Relaxed surfaces of Pt7Ni2 (Immm)

Miller indices refer to the conventional cell with roughly a = 2.8 Å, b = 3.9 Å, c = 24.6 Å. A slab's termination, or an adsorbate's site, needn't be the most stable one. Unless it was free, the lattice is the bulk crystal's, which may come from another functional.

A (019) slab (10 Ni and 35 Pt atoms, net moment 22.6 μB), relaxed in r2SCAN:
45
Lattice="2.7456 0 0 1.3728 21.2042 0 0 0 23.3026" pbc="T T F"
Pt 2.746 9.181 7.142
Pt 1.373 11.643 7.102
Pt 2.746 18.631 7.133
Pt 1.373 21.031 7.149
Pt 1.373 6.81 7.173
Ni 2.746 13.91 7.217
Ni 1.373 2.111 7.261
Pt 2.746 4.475 7.28
Pt 1.373 16.295 7.28
Pt 1.373 0.468 9.426
Pt 2.746 2.856 9.396
Ni 1.373 5.209 9.419
Pt 2.746 12.261 9.369
Pt 1.373 14.668 9.368
Ni 2.746 17.004 9.421
Pt 2.746 7.539 9.525
Pt 1.373 9.887 9.457
Pt 1.373 19.314 9.498
Pt 2.746 5.925 11.598
Pt 1.373 12.995 11.638
Pt 1.373 17.718 11.567
Ni 2.746 20.079 11.64
Pt 2.746 1.229 11.705
Pt 1.373 3.577 11.651
Ni 1.373 8.279 11.662
Pt 2.746 10.64 11.736
Pt 2.746 15.363 11.664
Pt 2.746 9.044 13.804
Pt 2.746 18.471 13.846
Pt 1.373 20.819 13.777
Ni 1.373 1.945 13.884
Pt 2.746 4.298 13.907
Pt 1.373 6.686 13.877
Ni 1.373 11.354 13.882
Pt 2.746 13.69 13.934
Pt 1.373 16.097 13.933
Pt 2.746 2.679 16.022
Ni 1.373 5.042 16.042
Pt 2.746 12.063 16.022
Pt 1.373 0.343 16.13
Ni 1.373 14.448 16.085
Pt 2.746 7.327 16.154
Pt 1.373 9.727 16.169
Pt 2.746 16.715 16.201
Pt 1.373 19.177 16.161

A (110) slab (10 Ni and 35 Pt atoms, net moment 22.8 μB), relaxed in r2SCAN:
45
Lattice="4.7047 0 0 -2.3524 12.4115 0 0 0 23.1382" pbc="T T F"
Pt 4.649 0.042 7.076
Pt 2.344 1.467 7.144
Pt 2.317 4.128 7.115
Pt -0.056 5.562 7.056
Pt 2.306 6.955 7.075
Pt 0.001 8.385 7.144
Pt -0.052 11.051 7.123
Ni -0.056 2.799 7.17
Ni 2.313 9.728 7.181
Pt 3.077 0.023 9.346
Ni 3.075 2.752 9.329
Pt 0.699 4.09 9.333
Pt 3.076 5.521 9.335
Ni 0.732 9.676 9.341
Pt -1.657 11.005 9.345
Pt 0.75 1.444 9.385
Pt 0.745 6.945 9.357
Pt -1.586 8.368 9.393
Pt 3.807 4.047 11.532
Pt 1.471 10.986 11.547
Pt 1.5 0 11.569
Pt 3.882 1.425 11.591
Ni 1.492 2.741 11.563
Pt 1.486 5.493 11.559
Pt -0.838 6.918 11.579
Pt 1.545 8.365 11.606
Ni -0.844 9.67 11.575
Pt 2.234 4.044 13.745
Pt 2.305 1.406 13.794
Ni -0.084 2.736 13.797
Pt -0.097 5.466 13.781
Pt 2.277 6.891 13.803
Pt -0.051 8.322 13.806
Ni 2.278 9.659 13.809
Pt -0.102 10.967 13.753
Pt 2.276 12.388 13.792
Pt 0.7 1.361 16.015
Ni 3.04 2.683 15.957
Pt 0.647 4.027 15.994
Pt 3.035 8.283 16.023
Ni 0.704 9.613 15.968
Pt -1.696 10.944 15.994
Pt 3.047 5.457 16.063
Pt 0.704 6.849 16.082
Pt 0.704 12.37 16.062

A (015) slab (8 Ni and 28 Pt atoms, net moment 16.4 μB), relaxed in r2SCAN:
36
Lattice="2.7456 0 0 1.3728 15.6611 0 0 0 26.6445" pbc="T T F"
Ni 2.746 14.011 7.383
Pt 2.746 0.463 7.92
Pt 1.373 2.694 8.423
Pt 1.373 9.479 8.435
Pt 2.746 11.711 8.524
Pt 2.746 4.916 9.016
Pt 1.373 13.872 9.502
Pt 1.373 7.184 9.635
Ni 1.373 0.491 10.162
Ni 2.746 9.46 10.571
Pt 2.746 2.717 10.9
Pt 1.373 11.661 11.185
Pt 1.373 5.001 11.452
Pt 2.746 13.928 11.857
Pt 2.746 7.271 12.095
Pt 2.746 0.565 12.399
Pt 1.373 9.554 12.788
Ni 1.373 2.833 13.159
Ni 2.746 11.796 13.486
Pt 2.746 5.075 13.857
Pt 1.373 14.064 14.246
Pt 1.373 7.358 14.55
Pt 1.373 0.701 14.788
Pt 2.746 9.628 15.193
Pt 2.746 2.968 15.46
Pt 1.373 11.911 15.744
Ni 1.373 5.169 16.073
Ni 2.746 14.137 16.482
Pt 2.746 7.444 17.01
Pt 2.746 0.757 17.143
Pt 1.373 9.713 17.629
Pt 1.373 2.917 18.121
Pt 2.746 5.15 18.209
Pt 2.746 11.935 18.222
Pt 1.373 14.166 18.724
Ni 1.373 0.618 19.262

A (017) slab (16 Ni and 56 Pt atoms, net moment 34.9 μB), relaxed in r2SCAN with the first 26 atoms held:
72
Lattice="5.4912 0 0 1.3728 18.2441 0 0 0 24.6163" pbc="T T F"
Pt 1.373 7.971 10.555
Pt 4.118 7.971 10.555
Ni 2.746 10.264 10.892
Ni 5.491 10.264 10.892
Pt 1.373 12.557 11.229
Pt 4.118 12.557 11.229
Pt 2.746 14.929 11.482
Pt 5.491 14.929 11.482
Pt 1.373 17.316 11.718
Pt 4.118 17.316 11.718
Pt 1.373 1.443 11.971
Pt 4.118 1.443 11.971
Ni 2.746 3.737 12.308
Ni 5.491 3.737 12.308
Pt 1.373 6.03 12.645
Pt 4.118 6.03 12.645
Pt 2.746 8.4 12.9
Pt 5.491 8.4 12.9
Pt 1.373 10.771 13.154
Pt 4.118 10.771 13.154
Ni 2.746 13.064 13.491
Ni 5.491 13.064 13.491
Pt 1.373 15.358 13.828
Pt 4.118 15.358 13.828
Pt 2.746 17.729 14.081
Pt 5.491 17.729 14.081
Ni 1.371 16.719 7.368
Pt 5.492 3.001 7.645
Pt 1.377 0.688 7.673
Pt 4.115 0.687 7.672
Pt 2.745 2.987 7.65
Pt 1.373 5.34 7.928
Pt 4.118 5.332 7.927
Ni 2.75 7.543 8.336
Ni 5.486 7.544 8.347
Pt 1.37 9.834 8.66
Pt 4.119 9.835 8.662
Pt 2.736 12.14 8.806
Pt 5.499 12.143 8.804
Pt 1.372 14.482 8.952
Pt 4.117 14.423 9.093
Pt 2.78 16.809 9.349
Pt 5.455 16.81 9.35
Ni 2.746 0.95 9.817
Ni 5.491 0.958 9.806
Pt 1.374 3.255 10.089
Pt 4.118 3.255 10.089
Pt 2.745 5.604 10.279
Pt 5.492 5.598 10.279
Pt 5.491 1.847 14.335
Pt 2.746 1.852 14.33
Pt 1.372 4.19 14.523
Pt 4.119 4.19 14.523
Ni 2.746 6.495 14.82
Ni 5.491 6.504 14.809
Pt 1.338 8.883 15.261
Pt 4.154 8.884 15.257
Pt 5.491 11.231 15.603
Pt 2.746 11.183 15.726
Pt 1.381 13.496 15.708
Pt 4.111 13.501 15.712
Ni 2.762 15.806 16.036
Ni 5.475 15.798 16.038
Pt 1.373 17.99 16.424
Pt 4.12 18.002 16.42
Pt 1.375 2.154 16.724
Pt 4.119 2.153 16.724
Pt 2.746 4.462 16.966
Pt 5.492 4.473 16.959
Pt 1.371 6.769 16.96
Pt 4.121 6.767 16.962
Ni 2.748 8.97 17.244

A (001) slab (8 Ni and 28 Pt atoms, net moment 16 μB), relaxed in r2SCAN:
36
Lattice="2.7456 0 0 0 15.282 0 0 0 28.0813" pbc="T T F"
Pt 0 15.278 7.61
Pt 1.373 2.06 8.739
Pt 1.373 13.216 8.739
Pt 1.373 6.397 9.11
Pt 0 8.603 9.385
Pt 0 4.124 9.729
Pt 0 11.201 9.75
Pt 0 0.006 10.242
Ni 1.373 1.915 11.348
Ni 1.373 9.519 11.31
Ni 1.373 13.388 11.347
Ni 1.373 5.669 11.4
Pt 0 3.756 12.526
Pt 0 7.548 12.49
Pt 0 11.444 12.477
Pt 0 0.06 12.832
Pt 1.373 9.439 13.947
Pt 1.373 5.731 14.041
Pt 1.373 13.372 14.041
Pt 1.373 2.023 14.134
Pt 0 11.402 15.249
Pt 0 0.018 15.605
Pt 0 3.914 15.591
Pt 0 7.705 15.555
Ni 1.373 5.792 16.682
Ni 1.373 9.547 16.734
Ni 1.373 13.356 16.734
Ni 1.373 1.942 16.772
Pt 0 11.456 17.84
Pt 0 0.261 18.331
Pt 0 7.337 18.352
Pt 0 2.859 18.696
Pt 1.373 5.065 18.972
Pt 1.373 9.402 19.342
Pt 1.373 13.528 19.342
Pt 0 11.465 20.472

A (019) slab (8 Ni and 28 Pt atoms, net moment 14.5 μB), relaxed in RPBE:
36
Lattice="2.7796 0 0 1.3898 21.5091 0 0 0 21.1456" pbc="T T F"
Pt 1.39 6.948 7.149
Pt 2.78 9.361 7.129
Pt 1.39 11.835 7.134
Pt 2.78 18.937 7.119
Pt 1.39 21.369 7.13
Ni 1.39 2.223 7.316
Pt 2.78 4.587 7.275
Ni 2.78 14.172 7.293
Pt 1.39 16.575 7.252
Pt 1.39 0.555 9.422
Pt 2.78 3.002 9.447
Pt 2.78 12.515 9.432
Pt 1.39 14.967 9.396
Ni 1.39 5.357 9.493
Pt 2.78 7.681 9.503
Pt 1.39 10.081 9.474
Ni 2.78 17.333 9.463
Pt 1.39 19.649 9.48
Pt 1.39 18.102 11.642
Pt 2.78 1.272 11.698
Pt 1.39 3.718 11.724
Pt 2.78 6.134 11.665
Ni 1.39 8.45 11.683
Pt 2.78 10.816 11.75
Pt 1.39 13.268 11.714
Pt 2.78 15.702 11.672
Ni 2.78 20.426 11.653
Ni 1.39 2.051 13.83
Pt 2.78 9.207 13.894
Ni 1.39 11.611 13.853
Pt 1.39 21.196 13.87
Pt 2.78 4.414 14.016
Pt 1.39 6.846 14.027
Pt 2.78 13.947 14.012
Pt 1.39 16.422 14.017
Pt 2.78 18.835 13.996

A (019) slab with H added as an adsorbate (1 H, 16 Ni and 56 Pt atoms, net moment 28 μB), relaxed in RPBE with the first 36 atoms held:
73
Lattice="5.5591 0 0 1.3898 21.5091 0 0 0 21.1456" pbc="T T F"
Pt 1.39 6.948 5.899
Pt 4.169 6.948 5.899
Pt 2.78 9.361 5.879
Pt 5.559 9.361 5.879
Pt 1.39 11.835 5.884
Pt 4.169 11.835 5.884
Pt 2.78 18.937 5.869
Pt 5.559 18.937 5.869
Pt 1.39 21.369 5.88
Pt 4.169 21.369 5.88
Pt 2.78 4.587 6.025
Pt 5.559 4.587 6.025
Ni 2.78 14.172 6.043
Ni 5.559 14.172 6.043
Pt 1.39 16.575 6.002
Pt 4.169 16.575 6.002
Ni 1.39 2.223 6.066
Ni 4.169 2.223 6.066
Pt 1.39 14.967 8.146
Pt 4.169 14.967 8.146
Pt 1.39 0.555 8.172
Pt 4.169 0.555 8.172
Pt 2.78 3.002 8.197
Pt 5.559 3.002 8.197
Ni 1.39 5.357 8.243
Ni 4.169 5.357 8.243
Pt 1.39 10.081 8.224
Pt 4.169 10.081 8.224
Pt 2.78 12.515 8.182
Pt 5.559 12.515 8.182
Ni 2.78 17.333 8.213
Ni 5.559 17.333 8.213
Pt 1.39 19.649 8.23
Pt 4.169 19.649 8.23
Pt 2.78 7.681 8.253
Pt 5.559 7.681 8.253
Pt 2.779 1.275 10.446
Pt 5.559 1.274 10.446
Pt 2.78 6.135 10.414
Pt 5.559 6.134 10.414
Ni 1.392 8.452 10.431
Ni 4.167 8.452 10.431
Pt 2.779 15.699 10.417
Pt 5.559 15.682 10.441
Pt 1.388 18.095 10.39
Pt 4.171 18.095 10.39
Ni 2.78 20.428 10.399
Ni 5.559 20.426 10.402
Pt 1.389 3.721 10.474
Pt 4.169 3.72 10.475
Pt 2.779 10.821 10.511
Pt 5.558 10.812 10.498
Pt 1.388 13.263 10.471
Pt 4.171 13.263 10.471
Ni 1.39 2.061 12.578
Ni 4.169 2.059 12.577
Pt 2.78 9.209 12.649
Pt 5.56 9.191 12.638
Ni 1.386 11.601 12.617
Ni 4.173 11.6 12.617
Pt 1.39 21.212 12.624
Pt 4.171 21.213 12.623
Pt 2.78 18.864 12.738
Pt 5.559 18.851 12.74
Pt 2.779 4.42 12.766
Pt 5.559 4.418 12.766
Pt 1.391 6.847 12.778
Pt 4.168 6.847 12.778
Pt 2.78 13.984 12.751
Pt 5.559 13.998 12.828
Pt 1.393 16.443 12.767
Pt 4.165 16.443 12.767
H 5.557 12.438 13.538

A (019) slab with S added as an adsorbate (16 Ni, 56 Pt and 1 S atoms, net moment 27.8 μB), relaxed in RPBE with the first 36 atoms held:
73
Lattice="5.5591 0 0 1.3898 21.5091 0 0 0 21.1456" pbc="T T F"
Pt 1.39 6.948 5.899
Pt 4.169 6.948 5.899
Pt 2.78 9.361 5.879
Pt 5.559 9.361 5.879
Pt 1.39 11.835 5.884
Pt 4.169 11.835 5.884
Pt 2.78 18.937 5.869
Pt 5.559 18.937 5.869
Pt 1.39 21.369 5.88
Pt 4.169 21.369 5.88
Pt 2.78 4.587 6.025
Pt 5.559 4.587 6.025
Ni 2.78 14.172 6.043
Ni 5.559 14.172 6.043
Pt 1.39 16.575 6.002
Pt 4.169 16.575 6.002
Ni 1.39 2.223 6.066
Ni 4.169 2.223 6.066
Pt 1.39 14.967 8.146
Pt 4.169 14.967 8.146
Pt 1.39 0.555 8.172
Pt 4.169 0.555 8.172
Pt 2.78 3.002 8.197
Pt 5.559 3.002 8.197
Ni 1.39 5.357 8.243
Ni 4.169 5.357 8.243
Pt 1.39 10.081 8.224
Pt 4.169 10.081 8.224
Pt 2.78 12.515 8.182
Pt 5.559 12.515 8.182
Ni 2.78 17.333 8.213
Ni 5.559 17.333 8.213
Pt 1.39 19.649 8.23
Pt 4.169 19.649 8.23
Pt 2.78 7.681 8.253
Pt 5.559 7.681 8.253
Pt 2.779 1.292 10.433
Pt 5.559 1.291 10.438
Pt 2.779 6.141 10.417
Pt 5.558 6.14 10.417
Ni 1.389 8.452 10.426
Ni 4.169 8.452 10.426
Pt 1.39 18.082 10.422
Pt 4.169 18.107 10.387
Ni 2.778 20.441 10.397
Ni 5.56 20.441 10.397
Pt 1.389 3.733 10.472
Pt 4.168 3.733 10.472
Pt 2.782 10.819 10.49
Pt 5.555 10.82 10.491
Pt 1.389 13.266 10.477
Pt 4.169 13.278 10.528
Pt 2.775 15.692 10.451
Pt 5.563 15.692 10.451
Ni 1.39 2.088 12.58
Ni 4.168 2.089 12.58
Pt 2.778 9.193 12.64
Pt 5.559 9.192 12.64
Ni 1.389 11.512 12.592
Ni 4.168 11.536 12.605
Pt 1.39 21.276 12.634
Pt 4.17 21.285 12.632
Pt 4.169 16.531 12.717
Pt 2.787 18.95 12.733
Pt 5.552 18.95 12.733
Pt 2.778 4.426 12.769
Pt 5.558 4.424 12.768
Pt 1.389 6.843 12.784
Pt 4.168 6.847 12.781
Pt 2.835 13.849 12.856
Pt 5.502 13.847 12.856
Pt 1.39 16.578 12.861
S 1.388 14.803 14.325

A (019) slab with S added as an adsorbate (16 Ni, 56 Pt and 1 S atoms, net moment 26 μB), relaxed in RPBE with the first 36 atoms held:
73
Lattice="5.5591 0 0 1.3898 21.5091 0 0 0 21.1456" pbc="T T F"
Pt 1.39 6.948 5.899
Pt 4.169 6.948 5.899
Pt 2.78 9.361 5.879
Pt 5.559 9.361 5.879
Pt 1.39 11.835 5.884
Pt 4.169 11.835 5.884
Pt 2.78 18.937 5.869
Pt 5.559 18.937 5.869
Pt 1.39 21.369 5.88
Pt 4.169 21.369 5.88
Pt 2.78 4.587 6.025
Pt 5.559 4.587 6.025
Ni 2.78 14.172 6.043
Ni 5.559 14.172 6.043
Pt 1.39 16.575 6.002
Pt 4.169 16.575 6.002
Ni 1.39 2.223 6.066
Ni 4.169 2.223 6.066
Pt 1.39 14.967 8.146
Pt 4.169 14.967 8.146
Pt 1.39 0.555 8.172
Pt 4.169 0.555 8.172
Pt 2.78 3.002 8.197
Pt 5.559 3.002 8.197
Ni 1.39 5.357 8.243
Ni 4.169 5.357 8.243
Pt 1.39 10.081 8.224
Pt 4.169 10.081 8.224
Pt 2.78 12.515 8.182
Pt 5.559 12.515 8.182
Ni 2.78 17.333 8.213
Ni 5.559 17.333 8.213
Pt 1.39 19.649 8.23
Pt 4.169 19.649 8.23
Pt 2.78 7.681 8.253
Pt 5.559 7.681 8.253
Pt 2.779 1.279 10.441
Pt 5.559 1.278 10.442
Pt 2.779 6.132 10.411
Pt 5.559 6.13 10.411
Ni 1.391 8.445 10.433
Ni 4.168 8.445 10.432
Pt 2.78 15.696 10.418
Pt 1.387 18.094 10.387
Pt 4.173 18.094 10.387
Ni 2.779 20.433 10.398
Ni 5.559 20.432 10.401
Pt 1.389 3.721 10.474
Pt 4.169 3.721 10.474
Pt 2.779 10.826 10.53
Pt 5.559 10.8 10.494
Pt 1.386 13.251 10.486
Pt 4.173 13.252 10.486
Pt 5.56 15.664 10.46
Ni 1.388 2.062 12.582
Ni 4.17 2.062 12.581
Pt 2.78 9.15 12.641
Pt 5.56 9.146 12.647
Pt 1.39 21.24 12.629
Pt 4.171 21.24 12.628
Ni 1.441 11.53 12.666
Ni 4.116 11.53 12.666
Pt 2.78 14.039 12.738
Pt 2.78 18.901 12.729
Pt 5.56 18.893 12.735
Pt 2.779 4.398 12.771
Pt 5.559 4.398 12.773
Pt 1.39 6.813 12.781
Pt 4.169 6.812 12.782
Pt 1.399 16.506 12.768
Pt 4.163 16.507 12.768
Pt 5.56 14.116 12.866
S 5.558 12.214 14.104

A (019) slab with S added as an adsorbate (16 Ni, 56 Pt and 1 S atoms, net moment 27.4 μB), relaxed in RPBE with the first 36 atoms held:
73
Lattice="5.5591 0 0 1.3898 21.5091 0 0 0 21.1456" pbc="T T F"
Pt 1.39 6.948 5.899
Pt 4.169 6.948 5.899
Pt 2.78 9.361 5.879
Pt 5.559 9.361 5.879
Pt 1.39 11.835 5.884
Pt 4.169 11.835 5.884
Pt 2.78 18.937 5.869
Pt 5.559 18.937 5.869
Pt 1.39 21.369 5.88
Pt 4.169 21.369 5.88
Pt 2.78 4.587 6.025
Pt 5.559 4.587 6.025
Ni 2.78 14.172 6.043
Ni 5.559 14.172 6.043
Pt 1.39 16.575 6.002
Pt 4.169 16.575 6.002
Ni 1.39 2.223 6.066
Ni 4.169 2.223 6.066
Pt 1.39 14.967 8.146
Pt 4.169 14.967 8.146
Pt 1.39 0.555 8.172
Pt 4.169 0.555 8.172
Pt 2.78 3.002 8.197
Pt 5.559 3.002 8.197
Ni 1.39 5.357 8.243
Ni 4.169 5.357 8.243
Pt 1.39 10.081 8.224
Pt 4.169 10.081 8.224
Pt 2.78 12.515 8.182
Pt 5.559 12.515 8.182
Ni 2.78 17.333 8.213
Ni 5.559 17.333 8.213
Pt 1.39 19.649 8.23
Pt 4.169 19.649 8.23
Pt 2.78 7.681 8.253
Pt 5.559 7.681 8.253
Pt 2.779 1.283 10.441
Pt 5.559 1.281 10.441
Pt 2.779 6.134 10.413
Pt 5.559 6.134 10.413
Ni 1.389 8.446 10.426
Ni 4.169 8.445 10.429
Pt 1.39 18.091 10.377
Pt 4.169 18.088 10.385
Ni 2.779 20.435 10.399
Ni 5.559 20.434 10.399
Pt 1.39 3.724 10.473
Pt 4.169 3.725 10.473
Pt 2.774 10.812 10.505
Pt 5.563 10.812 10.504
Pt 1.39 13.257 10.468
Pt 4.169 13.265 10.504
Pt 2.779 15.673 10.453
Pt 5.559 15.673 10.453
Ni 1.387 2.069 12.579
Ni 4.172 2.071 12.579
Pt 2.784 9.169 12.64
Pt 5.555 9.17 12.64
Ni 4.17 11.544 12.569
Pt 1.39 21.248 12.631
Pt 4.17 21.243 12.625
Ni 1.389 11.51 12.676
Pt 2.782 18.903 12.729
Pt 5.558 18.903 12.729
Pt 2.78 4.407 12.77
Pt 5.559 4.409 12.77
Pt 1.39 6.826 12.782
Pt 4.17 6.825 12.781
Pt 1.39 16.54 12.751
Pt 4.169 16.499 12.765
Pt 2.811 14.023 12.861
Pt 5.529 14.023 12.861
S 1.39 12.947 14.278
